Relaxed structures: Ibam Na3AgO2(110) on Pm-3m BaSnO3(100)

2 cells of Na3AgO2(110) on 4 of BaSnO3(100), with [001] along [011]; the film is strained by +0.0% and −3.2% in the plane and +1.3% along its normal. The learned potential PET-MAD placed the film on the substrate, for up to three pairs of terminations. DFT then relaxed up to 6 Å on each side of the interface, with the rest of the substrate held and the rest of the film rigid, and the same atoms of each slab alone.

The interface (20 Ag, 20 Ba, 60 Na, 100 O and 20 Sn atoms), relaxed in r2SCAN+rVV10:
220
Lattice="4.1233 4.1233 0 -8.2465 8.2465 0 0 0 57.6" pbc="T T F"
O 2.059 2.06 6.67
O -2.065 6.183 6.67
O 2.059 6.183 6.67
O -2.065 10.307 6.67
Ba -4.122 4.122 6.794
Ba 0.001 4.122 6.794
Ba -8.245 8.245 6.794
Ba -4.122 8.245 6.794
O 0 2.06 8.731
Sn 2.06 2.059 8.709
O -2.061 4.122 8.731
O 2.062 4.122 8.731
O -4.123 6.183 8.731
Sn -2.063 6.183 8.709
O 0 6.183 8.731
Sn 2.061 6.183 8.709
O -6.184 8.245 8.731
O -2.061 8.245 8.731
O -4.123 10.306 8.731
Sn -2.063 10.306 8.709
O -2.063 2.062 10.78
O 2.061 2.062 10.78
Ba -0.003 4.12 10.809
Ba 4.121 4.12 10.809
O -6.186 6.185 10.78
O -2.063 6.185 10.78
Ba -4.126 8.244 10.809
Ba -0.002 8.244 10.809
Sn -2.062 2.062 12.843
O 0 2.062 12.843
Sn 2.062 2.062 12.843
O -2.062 4.123 12.843
O 2.062 4.123 12.843
Sn -6.185 6.185 12.843
O -4.123 6.185 12.843
Sn -2.062 6.185 12.843
O 0 6.185 12.843
O -6.185 8.246 12.843
O -2.062 8.246 12.843
O -4.123 10.308 12.843
Ba 0 0 14.905
O -2.062 2.062 14.905
O 2.062 2.062 14.905
Ba -4.123 4.123 14.905
Ba 0 4.123 14.905
O -6.185 6.185 14.905
O -2.062 6.185 14.905
Ba -4.123 8.246 14.905
Sn -2.062 2.062 16.967
O 0 2.062 16.967
Sn 2.062 2.062 16.967
O -2.062 4.123 16.967
O 2.062 4.123 16.967
Sn -6.185 6.185 16.967
O -4.123 6.185 16.967
Sn -2.062 6.185 16.967
O 0 6.185 16.967
O -6.185 8.246 16.967
O -2.062 8.246 16.967
O -4.123 10.308 16.967
Ba 0 0 19.028
O -2.062 2.062 19.028
O 2.062 2.062 19.028
Ba -4.123 4.123 19.028
Ba 0 4.123 19.028
O -6.185 6.185 19.028
O -2.062 6.185 19.028
Ba -4.123 8.246 19.028
Sn -6.187 6.201 21.048
O -6.172 8.249 20.997
O -0.002 2.049 21.117
O -2.066 4.123 21.065
O 2.053 4.109 21.146
O -4.118 6.189 21.105
Sn -2.05 6.176 21.09
O 0 6.192 21.069
Sn 2.057 6.185 21.101
O -2.062 8.256 21.131
Sn -6.189 10.292 21.113
O -4.127 10.301 21.052
Ba -4.072 4.087 23.126
Ba 4.054 4.145 23.114
O -6.26 6.372 23.072
Ba -4.106 8.264 23.059
O -2.098 2.113 23.162
Ba 0.005 4.093 23.246
O -2.03 6.156 23.16
O -6.115 10.117 23.213
O 2.077 4.073 25.017
Sn -6.205 6.231 25.038
O 0.018 1.91 25.09
O -4.173 6.252 25.09
O -2.031 8.334 25.071
Sn -2.039 6.173 25.214
O -2.109 4.114 25.279
Sn 2.077 6.149 25.267
O 0.009 6.255 25.266
O -4.095 10.255 25.317
Sn 2.017 2.058 25.363
O -6.19 8.154 25.684
Na -4.25 4.292 26.443
Na -3.85 8.188 26.419
Na 3.744 4.107 26.598
O -2.215 6.363 27.181
O 2.206 5.989 27.265
O -6.015 10.388 27.44
Na -1.868 4.089 27.739
Na 0.02 6.031 27.757
Na -6.093 8.171 27.934
Ag 0.914 3.302 28.584
O -3.979 4.009 28.651
Ag -5.329 5.463 29.025
Ag -2.893 7.144 29.004
Ag -1.218 1.333 29.119
O -0.354 4.531 29.689
O -6.567 6.932 29.735
Na -4.657 10.998 29.973
Na -2.609 4.718 30.282
Na -0.491 6.792 30.312
Na -6.824 9.043 30.366
O -0.69 0.784 31.059
O -2.724 6.999 31.118
Na -0.874 3.081 31.496
Na 1.16 5.072 31.48
Na -4.984 7.24 31.475
Na -2.944 9.313 31.461
O -5.242 9.542 31.915
O -3.166 3.279 31.973
Na 0.818 1.361 32.777
Na 2.901 3.441 32.776
Na -3.284 5.502 32.776
Na -1.244 7.546 32.777
O 0.686 3.579 33.261
O -5.498 5.64 33.261
Ag -2.743 2.874 33.955
Ag -0.684 4.938 33.957
Ag -6.869 7 33.957
Ag -4.805 9.059 33.955
O 0.009 0.116 34.652
O -2.053 6.301 34.652
Na -0.121 2.332 35.134
Na 1.919 4.375 35.135
Na -4.266 6.436 35.135
Na -2.182 8.517 35.134
O -2.307 2.443 35.959
O -4.369 8.628 35.959
Na -2.535 4.739 36.401
Na -0.481 6.792 36.4
Na -6.666 8.854 36.4
Na -4.596 10.924 36.401
O 1.35 2.904 36.842
O -4.835 4.965 36.842
Na -0.837 3.016 37.666
Na 1.247 5.095 37.665
Na -4.938 7.157 37.665
Na -2.898 9.201 37.666
O -0.968 5.233 38.15
O -7.153 7.294 38.15
Ag -0.277 0.408 38.846
Ag 1.788 2.466 38.844
Ag -4.397 4.528 38.844
Ag -2.338 6.593 38.846
O -1.645 1.77 39.541
O -3.707 7.955 39.541
Na -1.775 3.986 40.023
Na 0.265 6.029 40.024
Na -5.92 8.09 40.024
Na -3.837 10.171 40.023
O -3.962 4.097 40.848
O -6.023 10.282 40.848
Na -0.074 2.261 41.289
Na 1.996 4.332 41.29
Na -4.189 6.393 41.29
Na -2.135 8.446 41.289
O -0.304 4.558 41.731
O -6.489 6.619 41.731
Na -2.491 4.67 42.555
Na -0.407 6.749 42.554
Na -6.592 8.811 42.554
Na -4.552 10.855 42.555
O -0.56 0.702 43.039
O -2.622 6.887 43.039
Ag -1.931 2.062 43.735
Ag 0.134 4.12 43.733
Ag -6.051 6.182 43.733
Ag -3.993 8.247 43.735
O -3.299 3.424 44.43
O -5.361 9.609 44.43
Na 0.673 1.498 44.913
Na 2.756 3.579 44.912
Na -3.429 5.641 44.912
Na -1.389 7.683 44.913
O 0.561 3.685 45.729
O -5.624 5.747 45.729
Na -1.731 3.904 46.183
Na 0.334 5.972 46.183
Na -5.851 8.033 46.183
Na -3.793 10.088 46.183
O -1.959 6.225 46.581
O -8.144 8.287 46.581
Na 0.024 2.211 47.434
Na 2.052 4.254 47.428
Na -4.133 6.316 47.428
Na -2.038 8.396 47.434
O -2.193 2.283 48.02
O -4.255 8.467 48.02
Ag -3.595 3.664 48.623
Ag -1.585 5.723 48.575
Ag -7.77 7.785 48.575
Ag -5.656 9.849 48.623
O 1.32 3.087 49.28
O -4.864 5.149 49.28
Na 0.872 5.209 49.82
Na -5.313 7.271 49.82
Na -0.827 2.988 49.862
Na -2.889 9.172 49.862
O -1.236 5.079 50.486
O -3.297 11.264 50.486
Na 2.855 3.026 50.99
Na -3.33 5.087 50.99

The strained slab of Ibam Na3AgO2(110) alone (20 Ag, 60 Na and 40 O atoms), relaxed in r2SCAN+rVV10:
120
Lattice="4.1233 4.1233 0 -8.2465 8.2465 0 0 0 38.4" pbc="T T F"
Na 2.335 3.522 7.058
Na -3.851 5.581 7.059
O 2.347 5.628 7.521
O -3.836 7.688 7.521
Na -1.663 3.598 8.248
Na 0.26 6.015 8.185
Na -5.922 8.076 8.188
Na -3.723 9.783 8.247
O -3.797 4.044 8.736
O -5.857 10.23 8.735
Ag -1.137 1.146 9.448
Ag 0.911 3.258 9.407
Ag -5.274 5.32 9.409
Ag -3.196 7.33 9.448
O -0.464 4.661 10.009
O -6.649 6.724 10.01
Na -2.631 4.787 10.598
Na -0.543 6.878 10.595
Na -6.729 8.941 10.595
Na -4.693 10.973 10.597
O -0.647 0.775 11.45
O -2.709 6.96 11.45
Na 1.156 5.125 11.849
Na -5.03 7.187 11.848
Na -0.902 3.07 11.853
Na -2.964 9.255 11.853
O -3.189 3.294 12.305
O -5.251 9.479 12.305
Na 0.81 1.346 13.132
Na 2.893 3.425 13.132
Na -3.291 5.487 13.132
Na -1.252 7.531 13.132
O 0.678 3.563 13.616
O -5.506 5.625 13.616
Ag -2.751 2.858 14.31
Ag -0.692 4.923 14.312
Ag -6.877 6.984 14.312
Ag -4.812 9.043 14.31
O 0.001 0.1 15.007
O -2.061 6.285 15.007
Na -0.129 2.317 15.489
Na 1.911 4.359 15.49
Na -4.274 6.421 15.49
Na -2.19 8.502 15.489
O -2.315 2.427 16.314
O -4.377 8.612 16.314
Na -2.543 4.723 16.756
Na -0.489 6.777 16.756
Na -6.674 8.838 16.756
Na -4.604 10.908 16.756
O 1.342 2.888 17.197
O -4.843 4.95 17.197
Na -0.845 3 18.021
Na 1.239 5.079 18.021
Na -4.946 7.141 18.021
Na -2.906 9.185 18.021
O -0.976 5.217 18.506
O -7.161 7.279 18.506
Ag -0.285 0.392 19.201
Ag 1.78 2.451 19.199
Ag -4.405 4.512 19.199
Ag -2.346 6.577 19.201
O -1.653 1.755 19.896
O -3.715 7.939 19.896
Na -1.783 3.971 20.378
Na 0.257 6.013 20.379
Na -5.928 8.075 20.379
Na -3.845 10.156 20.378
O -3.97 4.081 21.203
O -6.031 10.266 21.203
Na -0.082 2.246 21.645
Na 1.988 4.316 21.645
Na -4.197 6.378 21.645
Na -2.143 8.431 21.645
O -0.312 4.542 22.086
O -6.497 6.604 22.086
Na -2.499 4.654 22.91
Na -0.415 6.734 22.91
Na -6.6 8.795 22.91
Na -4.56 10.839 22.91
O -0.568 0.686 23.395
O -2.63 6.871 23.395
Ag -1.939 2.046 24.091
Ag 0.126 4.105 24.088
Ag -6.059 6.167 24.088
Ag -4.001 8.231 24.091
O -3.307 3.409 24.785
O -5.369 9.594 24.785
Na 0.665 1.482 25.268
Na 2.748 3.563 25.267
Na -3.437 5.625 25.267
Na -1.397 7.667 25.268
O 0.553 3.669 26.085
O -5.632 5.731 26.085
Na -1.739 3.888 26.538
Na 0.326 5.956 26.538
Na -5.859 8.018 26.538
Na -3.801 10.073 26.538
O -1.967 6.21 26.936
O -8.152 8.271 26.936
Na 0.016 2.196 27.79
Na 2.044 4.239 27.783
Na -4.141 6.3 27.783
Na -2.046 8.381 27.79
O -2.201 2.267 28.376
O -4.263 8.452 28.376
Ag -1.593 5.707 28.931
Ag -3.654 11.892 28.931
Ag -3.603 3.648 28.979
Ag -5.664 9.833 28.979
O 1.312 3.071 29.635
O -4.872 5.133 29.635
Na -0.836 2.972 30.217
Na 0.864 5.194 30.176
Na -5.321 7.255 30.176
Na -2.897 9.157 30.217
O -1.244 5.063 30.841
O -3.305 11.248 30.841
Na 2.847 3.01 31.346
Na -3.338 5.072 31.346

The interface (20 Ag, 20 Ba, 60 Na, 100 O and 20 Sn atoms), relaxed in r2SCAN+rVV10:
220
Lattice="4.1233 4.1233 0 -8.2465 8.2465 0 0 0 60.48" pbc="T T F"
O -0.001 2.059 7.887
Sn 2.06 2.06 7.905
O -2.059 4.122 7.887
O 2.064 4.122 7.887
O -4.124 6.182 7.887
Sn -2.063 6.184 7.905
O -0.001 6.182 7.887
Sn 2.06 6.184 7.905
O -6.182 8.245 7.887
O -2.059 8.245 7.887
O -4.124 10.306 7.887
Sn -2.063 10.307 7.905
O 2.062 2.061 9.931
Ba -0.002 4.12 9.878
O -2.062 6.184 9.931
O 2.062 6.184 9.931
Ba -4.125 8.243 9.878
Ba -0.002 8.243 9.878
O -2.062 10.307 9.931
Ba -4.125 12.366 9.878
O 0.001 2.061 11.988
O -2.059 4.122 11.988
O 2.064 4.122 11.988
O -4.122 6.184 11.988
Sn -2.061 6.183 11.993
O 0.001 6.184 11.988
Sn 2.062 6.183 11.993
O -6.183 8.245 11.988
O -2.059 8.245 11.988
Sn -6.184 10.306 11.993
O -4.123 10.308 11.988
Sn -2.061 10.306 11.993
Ba 0 0 14.048
O -2.062 2.062 14.048
O 2.062 2.062 14.048
Ba -4.123 4.123 14.048
Ba 0 4.123 14.048
O -6.185 6.185 14.048
O -2.062 6.185 14.048
Ba -4.123 8.246 14.048
Sn -2.062 2.062 16.11
O 0 2.062 16.11
Sn 2.062 2.062 16.11
O -2.062 4.123 16.11
O 2.062 4.123 16.11
Sn -6.185 6.185 16.11
O -4.123 6.185 16.11
Sn -2.062 6.185 16.11
O 0 6.185 16.11
O -6.185 8.246 16.11
O -2.062 8.246 16.11
O -4.123 10.308 16.11
Ba 0 0 18.171
O -2.062 2.062 18.171
O 2.062 2.062 18.171
Ba -4.123 4.123 18.171
Ba 0 4.123 18.171
O -6.185 6.185 18.171
O -2.062 6.185 18.171
Ba -4.123 8.246 18.171
Sn -2.062 2.062 20.233
O 0 2.062 20.233
Sn 2.062 2.062 20.233
O -2.062 4.123 20.233
O 2.062 4.123 20.233
Sn -6.185 6.185 20.233
O -4.123 6.185 20.233
Sn -2.062 6.185 20.233
O 0 6.185 20.233
O -6.185 8.246 20.233
O -2.062 8.246 20.233
O -4.123 10.308 20.233
Ba -0.002 4.108 22.236
O -2.023 2.058 22.275
O 2.04 2.057 22.288
Ba -4.135 4.145 22.278
O -6.141 6.167 22.317
O -2.118 6.214 22.293
Ba -8.234 8.234 22.28
Ba -4.118 8.247 22.289
O -0.012 6.135 24.197
O -2.083 4.116 24.316
O 2.042 4.107 24.313
Sn 2.022 6.169 24.323
O -6.203 8.251 24.331
O -4.109 10.287 24.291
O -0.018 2.055 24.38
Sn -6.185 6.207 24.426
O -4.099 6.212 24.448
Sn -2.035 6.198 24.358
O -1.997 8.257 24.44
Sn -6.159 10.288 24.35
Ba -0.046 4.051 26.118
Ba 4.063 4.163 26.342
Ba -4.03 4.225 26.374
O -1.889 6.064 26.403
O 1.871 6.181 26.352
Ba -4.031 8.217 26.377
O -6.123 10.36 26.378
O -6.242 6.261 26.488
Na 1.703 1.941 28.438
Na 1.571 5.722 28.51
Na -1.51 6.643 28.494
O -0.396 1.363 28.705
O -3.35 7.727 28.855
Na -3.259 9.857 29.386
O 0.599 7.528 29.473
Na -5.385 7.728 29.576
Na -1.181 3.388 29.676
O -5.339 9.907 30.241
Ag -4.679 4.919 30.351
Ag -0.367 0.81 30.687
Ag 1.53 3.094 30.827
Ag -2.828 7.181 30.795
O -5.963 6.319 31.278
O -0.032 4.271 31.422
Na -0.026 6.476 31.615
Na -2.198 4.507 31.933
Na -6.136 8.601 31.945
Na -4.051 10.602 31.93
O -0.118 0.405 32.734
O -2.216 6.634 32.712
Na -0.392 2.709 33.148
Na 1.662 4.808 33.146
Na -2.368 8.908 33.123
Na -4.502 6.821 33.152
O -2.684 2.958 33.573
O -4.685 9.128 33.612
Na -2.761 5.135 34.419
Na -0.721 7.179 34.419
Na -6.906 9.241 34.419
Na -4.822 11.32 34.419
O 1.209 3.211 34.903
O -4.976 5.273 34.903
Ag -2.22 2.506 35.597
Ag -0.162 4.571 35.6
Ag -6.347 6.633 35.6
Ag -4.282 8.691 35.597
O -1.53 5.934 36.294
O -7.715 7.995 36.294
Na 0.402 1.965 36.776
Na 2.442 4.007 36.777
Na -3.743 6.069 36.777
Na -1.66 8.15 36.776
O -1.785 2.075 37.601
O -3.846 8.26 37.601
Na -2.012 4.372 38.043
Na 0.041 6.425 38.043
Na -6.144 8.486 38.043
Na -4.074 10.557 38.043
O 1.873 2.536 38.484
O -4.312 4.598 38.484
Na -0.314 2.648 39.308
Na 1.77 4.728 39.308
Na -4.415 6.789 39.308
Na -2.376 8.833 39.308
O -0.445 4.865 39.793
O -6.63 6.927 39.793
Ag -3.874 4.161 40.486
Ag -1.816 6.225 40.489
Ag -8.001 8.287 40.489
Ag -5.936 10.346 40.486
O -1.123 1.403 41.183
O -3.184 7.588 41.183
Na -1.252 3.619 41.665
Na 0.788 5.662 41.666
Na -5.397 7.723 41.666
Na -3.314 9.804 41.665
O -3.439 3.73 42.49
O -5.5 9.915 42.49
Na 0.449 1.894 42.932
Na 2.518 3.964 42.932
Na -3.666 6.026 42.932
Na -1.613 8.079 42.932
O 0.218 4.19 43.373
O -5.967 6.252 43.373
Na -1.968 4.303 44.197
Na 0.116 6.382 44.197
Na -6.069 8.444 44.197
Na -4.03 10.488 44.197
O -0.038 0.335 44.682
O -2.099 6.52 44.682
Ag -1.409 1.694 45.378
Ag 0.656 3.753 45.375
Ag -5.529 5.815 45.375
Ag -3.47 7.879 45.378
O -2.777 3.057 46.072
O -4.838 9.242 46.072
Na -2.907 5.273 46.554
Na -0.866 7.316 46.555
Na -7.051 9.377 46.555
Na -4.968 11.458 46.554
O 1.084 3.318 47.372
O -5.101 5.379 47.372
Na -1.209 3.536 47.825
Na 0.857 5.604 47.825
Na -5.328 7.666 47.825
Na -3.27 9.721 47.825
O -1.437 5.858 48.223
O -7.622 7.92 48.223
Na 0.546 1.844 49.077
Na 2.574 3.887 49.07
Na -3.611 5.948 49.07
Na -1.515 8.029 49.077
O -1.67 1.915 49.663
O -3.732 8.1 49.663
Ag -1.062 5.356 50.218
Ag -7.247 7.417 50.218
Ag -3.072 3.297 50.266
Ag -5.133 9.482 50.266
O 1.843 2.72 50.923
O -4.342 4.781 50.923
Na -0.305 2.62 51.504
Na 1.394 4.842 51.463
Na -4.791 6.904 51.463
Na -2.366 8.805 51.504
O -0.713 4.711 52.128
O -2.775 10.896 52.128
Na -2.807 4.72 52.633
Na -4.869 10.905 52.633
